Computed properties of Ti5Ge3C (P63/mcm)

This crystal was built from Ti5Ge3O (P63/mcm; itself a constructed crystal) by replacing O by C.

The geometry is from r2SCAN (VASP, 520 eV cutoff) under symmetry constraints. Values from PBEsol (GPAW), the machine-learned potential MACE-MPA-0 and N12 (VASP) follow a separate relaxation.

Computing times, on virtual CPUs of a shared Intel Xeon server
Method | k-points | One run
r2SCAN (VASP) | 5×5×6 | not given
r2SCAN (GPAW) | 5×5×6 | 38 min on 8 CPUs
PBEsol (GPAW) | 5×5×6 | 6 min on 8 CPUs
N12 (VASP) | 5×5×6 | not given
MACE-MPA-0 | n/a | under 1 s on 1 CPU
One run is the wall time to compute the 18-atom cell from scratch, at fixed geometry with those k-points, plus any analysis of its bands, orbitals and charges, which differs between methods.

The formation energy's elemental references include diamond-cubic C. N12 is a nonseparable gradient functional of the Minnesota family, fitted to molecules and solids. The density of states is a broadened average over interpolated bands, and can be 20% or more from the value at the Fermi level itself.

Property | r2SCAN | PBEsol | MACE-MPA-0 | N12
Formation energy (eV/atom) | −0.860 | −0.863 | −0.803 | −0.914
Volume per atom (Å³) | 14.44 | 14.10 | 14.46 | 13.88
Bulk modulus (GPa) | n/a | n/a | 158 | n/a
Density of states within 0.4 eV of E_F (states/eV per atom) | 0.57 | 0.60 | n/a | 0.61

It has no band gap in r2SCAN, and the states at the Fermi level are mainly Ti d.

At 0 K, MACE-MPA-0 finds no imaginary vibration in a supercell of 36 atoms.

data_Ti5Ge3C
_symmetry_space_group_name_H-M 'P63/mcm'
_symmetry_Int_Tables_number 193
_cell_length_a 7.536
_cell_length_b 7.536
_cell_length_c 5.284
_cell_angle_alpha 90
_cell_angle_beta 90
_cell_angle_gamma 120
loop_
_atom_site_label
_atom_site_fract_x
_atom_site_fract_y
_atom_site_fract_z
C1 0 0 0
Ti1 0.3333 0.6667 0
Ti2 0 0.2264 0.25
Ge1 0 0.5953 0.25